Relaxed structures: P-421m AgYTe2(100) on P42/mnm TiO2(100)

3 cells of AgYTe2(100) on 7 of TiO2(100), with [001] along [010]; the film is strained by −1.0% and −3.1% in the plane and +2.4% along its normal. The learned potential PET-MAD placed the film on the substrate, for up to three pairs of terminations. DFT then relaxed up to 6 Å on each side of the interface, with the rest of the substrate held and the rest of the film rigid, and the same atoms of each slab alone.

The interface (21 Ag, 112 O, 42 Te, 56 Ti and 21 Y atoms), relaxed in r2SCAN+rVV10:
252
Lattice="0 4.5875 0 -20.7019 0 0 0 0 57.6" pbc="T T F"
O -17.746 1.715 6.851
O -14.789 1.715 6.851
O -11.831 1.715 6.851
O -8.874 1.715 6.851
O -5.917 1.715 6.851
O -2.959 1.715 6.851
O -0.002 1.715 6.851
Ti -19.227 2.211 7.825
Ti -16.269 2.211 7.825
Ti -13.312 2.211 7.825
Ti -10.354 2.211 7.825
Ti -7.397 2.211 7.825
Ti -4.44 2.211 7.825
Ti -1.482 2.211 7.825
O -20.699 3.413 8.607
O -17.742 3.413 8.607
O -14.784 3.413 8.607
O -11.827 3.413 8.607
O -8.87 3.413 8.607
O -5.912 3.413 8.607
O -2.955 3.413 8.607
O -19.222 1.005 9.194
O -16.265 1.005 9.194
O -13.307 1.005 9.194
O -10.35 1.005 9.194
O -7.392 1.005 9.194
O -4.435 1.005 9.194
O -1.478 1.005 9.194
Ti -17.754 4.555 10.067
Ti -14.797 4.555 10.067
Ti -11.839 4.555 10.067
Ti -8.882 4.555 10.067
Ti -5.924 4.555 10.067
Ti -2.967 4.555 10.067
Ti -0.01 4.555 10.067
O -19.224 3.74 10.962
O -16.266 3.74 10.962
O -13.309 3.74 10.962
O -10.352 3.74 10.962
O -7.394 3.74 10.962
O -4.437 3.74 10.962
O -1.479 3.74 10.962
O -17.744 1.45 11.476
O -14.787 1.45 11.476
O -11.829 1.45 11.476
O -8.872 1.45 11.476
O -5.914 1.45 11.476
O -2.957 1.45 11.476
O 0 1.45 11.476
Ti -19.223 2.294 12.381
Ti -16.266 2.294 12.381
Ti -13.308 2.294 12.381
Ti -10.351 2.294 12.381
Ti -7.394 2.294 12.381
Ti -4.436 2.294 12.381
Ti -1.479 2.294 12.381
O -17.744 3.192 13.279
O -14.787 3.192 13.279
O -11.83 3.192 13.279
O -8.872 3.192 13.279
O -5.915 3.192 13.279
O -2.957 3.192 13.279
O 0 3.192 13.279
O -19.223 0.898 13.777
O -16.266 0.898 13.777
O -13.308 0.898 13.777
O -10.351 0.898 13.777
O -7.394 0.898 13.777
O -4.436 0.898 13.777
O -1.479 0.898 13.777
Ti -17.744 0 14.674
Ti -14.787 0 14.674
Ti -11.83 0 14.674
Ti -8.872 0 14.674
Ti -5.915 0 14.674
Ti -2.957 0 14.674
Ti 0 0 14.674
O -19.223 3.689 15.572
O -16.266 3.689 15.572
O -13.308 3.689 15.572
O -10.351 3.689 15.572
O -7.394 3.689 15.572
O -4.436 3.689 15.572
O -1.479 3.689 15.572
O -17.744 1.396 16.07
O -14.787 1.396 16.07
O -11.83 1.396 16.07
O -8.872 1.396 16.07
O -5.915 1.396 16.07
O -2.957 1.396 16.07
O 0 1.396 16.07
Ti -19.223 2.294 16.968
Ti -16.266 2.294 16.968
Ti -13.308 2.294 16.968
Ti -10.351 2.294 16.968
Ti -7.394 2.294 16.968
Ti -4.436 2.294 16.968
Ti -1.479 2.294 16.968
O -17.744 3.192 17.866
O -14.787 3.192 17.866
O -11.83 3.192 17.866
O -8.872 3.192 17.866
O -5.915 3.192 17.866
O -2.957 3.192 17.866
O 0 3.192 17.866
O -19.223 0.898 18.364
O -16.266 0.898 18.364
O -13.308 0.898 18.364
O -10.351 0.898 18.364
O -7.394 0.898 18.364
O -4.436 0.898 18.364
O -1.479 0.898 18.364
Ti -17.744 0 19.262
Ti -14.787 0 19.262
Ti -11.83 0 19.262
Ti -8.872 0 19.262
Ti -5.915 0 19.262
Ti -2.957 0 19.262
Ti 0 0 19.262
O -10.354 3.69 20.13
O -19.229 3.703 20.164
O -16.265 3.706 20.161
O -13.307 3.708 20.169
O -7.38 3.705 20.158
O -4.452 3.695 20.159
O -1.482 3.7 20.153
O -17.751 1.397 20.707
O -14.766 1.409 20.712
O -11.859 1.402 20.672
O -8.849 1.375 20.69
O -5.925 1.426 20.682
O -2.981 1.373 20.718
O -0.001 1.407 20.691
Ti -10.361 2.205 21.43
Ti -4.453 2.271 21.521
Ti -19.241 2.291 21.563
Ti -16.224 2.261 21.576
Ti -1.418 2.319 21.582
Ti -13.358 2.361 21.642
Ti -7.32 2.356 21.619
O -8.898 3.282 22.341
O -17.741 3.272 22.428
O -11.77 3.29 22.413
O -2.997 3.28 22.373
O -14.798 3.273 22.463
O -5.909 3.277 22.529
O -0.007 3.276 22.458
O -10.366 1.095 22.992
O -7.361 1.062 23.027
O -1.495 1.087 23.032
O -4.53 1.046 23.07
O -19.239 1.057 23.06
O -16.253 1.063 23.068
O -13.257 1.066 23.079
Ti -8.845 0.024 23.545
Ti -2.955 0.016 23.584
Ti -17.742 4.527 23.711
Ti -11.8 4.479 23.786
Ti -14.699 0.072 24.012
Ti -20.646 4.585 24.005
Ti -5.862 4.572 24.074
O -13.212 3.754 24.646
O -7.604 3.812 24.702
O -1.635 3.806 24.668
O -19.15 3.916 24.797
O -16.345 3.93 24.867
O -10.234 4.114 24.898
O -4.246 4.098 24.986
Te -0.394 1.466 26.349
Te -14.334 1.451 26.386
Te -6.702 1.469 26.358
Y -8.84 3.733 26.604
Y -2.45 3.75 26.684
Y -16.214 3.757 27.028
Ag -19.544 3.858 27.747
Ag -12.29 3.657 27.994
Ag -5.546 3.761 27.95
Te -10.701 1.338 28.302
Te -17.844 1.429 28.507
Te -3.865 1.387 28.573
Te -14.546 3.526 29.625
Te -7.753 3.497 29.61
Te -0.897 3.469 29.577
Y -12.898 1.236 30.731
Y -19.935 1.172 30.784
Y -6.083 1.207 30.778
Ag -16.578 0.479 30.924
Ag -9.712 0.528 30.9
Ag -2.74 0.44 31.004
Te -18.451 3.533 32.328
Te -11.55 3.533 32.328
Te -4.649 3.533 32.328
Te -15.011 1.571 33.029
Te -8.11 1.571 33.029
Te -1.21 1.571 33.029
Ag -19.869 0.233 34.497
Ag -12.968 0.233 34.497
Ag -6.067 0.233 34.497
Y -16.419 3.907 34.507
Y -9.519 3.907 34.507
Y -2.618 3.907 34.507
Te -17.826 1.567 35.975
Te -10.925 1.567 35.975
Te -4.025 1.567 35.975
Te -14.367 3.53 36.678
Te -7.467 3.53 36.678
Te -0.566 3.53 36.678
Ag -16.408 0.277 38.148
Ag -9.507 0.277 38.148
Ag -2.607 0.277 38.148
Y -19.859 1.192 38.154
Y -12.958 1.192 38.154
Y -6.058 1.192 38.154
Te -18.451 3.533 39.623
Te -11.55 3.533 39.623
Te -4.649 3.533 39.623
Te -15.011 1.571 40.325
Te -8.11 1.571 40.325
Te -1.21 1.571 40.325
Ag -19.869 0.233 41.792
Ag -12.968 0.233 41.792
Ag -6.067 0.233 41.792
Y -16.419 3.907 41.802
Y -9.519 3.907 41.802
Y -2.618 3.907 41.802
Te -17.826 1.567 43.27
Te -10.925 1.567 43.27
Te -4.025 1.567 43.27
Te -14.367 3.53 43.974
Te -7.467 3.53 43.974
Te -0.566 3.53 43.974
Ag -16.337 0.32 45.411
Ag -9.437 0.32 45.411
Ag -2.536 0.32 45.411
Y -19.91 1.214 45.445
Y -13.01 1.214 45.445
Y -6.109 1.214 45.445
Te -18.376 3.547 46.833
Te -11.475 3.547 46.833
Te -4.575 3.547 46.833
Te -14.961 1.382 47.758
Te -8.06 1.382 47.758
Te -1.159 1.382 47.758
Ag -19.229 1.066 48.626
Ag -12.329 1.066 48.626
Ag -5.428 1.066 48.626
Y -16.593 3.665 49.19
Y -9.693 3.665 49.19
Y -2.792 3.665 49.19
Te -17.636 1.364 50.8
Te -10.735 1.364 50.8
Te -3.834 1.364 50.8

The strained slab of P-421m AgYTe2(100) alone (21 Ag, 42 Te and 21 Y atoms), relaxed in r2SCAN+rVV10:
84
Lattice="0 4.5875 0 -20.7019 0 0 0 0 38.4" pbc="T T F"
Te -15.207 1.363 6.517
Te -8.306 1.363 6.517
Te -1.405 1.363 6.517
Y -16.262 3.672 8.146
Y -9.362 3.672 8.146
Y -2.461 3.672 8.146
Ag -20.536 1.082 8.699
Ag -13.636 1.082 8.699
Ag -6.735 1.082 8.699
Te -17.908 1.398 9.563
Te -11.008 1.398 9.563
Te -4.107 1.398 9.563
Te -14.486 3.55 10.52
Te -7.586 3.55 10.52
Te -0.685 3.55 10.52
Ag -16.519 0.332 11.914
Ag -9.619 0.332 11.914
Ag -2.718 0.332 11.914
Y -19.852 1.216 11.909
Y -12.952 1.216 11.909
Y -6.051 1.216 11.909
Te -18.488 3.541 13.378
Te -11.587 3.541 13.378
Te -4.687 3.541 13.378
Te -15.048 1.579 14.079
Te -8.148 1.579 14.079
Te -1.247 1.579 14.079
Ag -19.906 0.24 15.547
Ag -13.005 0.24 15.547
Ag -6.104 0.24 15.547
Y -16.457 3.915 15.557
Y -9.556 3.915 15.557
Y -2.655 3.915 15.557
Te -17.863 1.574 17.024
Te -10.962 1.574 17.024
Te -4.062 1.574 17.024
Te -14.404 3.538 17.728
Te -7.504 3.538 17.728
Te -0.603 3.538 17.728
Ag -16.445 0.285 19.197
Ag -9.544 0.285 19.197
Ag -2.644 0.285 19.197
Y -19.896 1.199 19.203
Y -12.995 1.199 19.203
Y -6.095 1.199 19.203
Te -18.488 3.541 20.673
Te -11.587 3.541 20.673
Te -4.687 3.541 20.673
Te -15.048 1.579 21.374
Te -8.148 1.579 21.374
Te -1.247 1.579 21.374
Ag -19.906 0.24 22.842
Ag -13.005 0.24 22.842
Ag -6.104 0.24 22.842
Y -16.457 3.915 22.852
Y -9.556 3.915 22.852
Y -2.655 3.915 22.852
Te -17.863 1.574 24.319
Te -10.962 1.574 24.319
Te -4.062 1.574 24.319
Te -14.404 3.538 25.023
Te -7.504 3.538 25.023
Te -0.603 3.538 25.023
Ag -16.374 0.328 26.46
Ag -9.474 0.328 26.46
Ag -2.573 0.328 26.46
Y -19.947 1.221 26.494
Y -13.047 1.221 26.494
Y -6.146 1.221 26.494
Te -18.413 3.555 27.883
Te -11.512 3.555 27.883
Te -4.612 3.555 27.883
Te -14.998 1.389 28.808
Te -8.097 1.389 28.808
Te -1.197 1.389 28.808
Ag -19.267 1.073 29.675
Ag -12.366 1.073 29.675
Ag -5.465 1.073 29.675
Y -16.63 3.673 30.24
Y -9.73 3.673 30.24
Y -2.829 3.673 30.24
Te -17.673 1.371 31.85
Te -10.772 1.371 31.85
Te -3.871 1.371 31.85
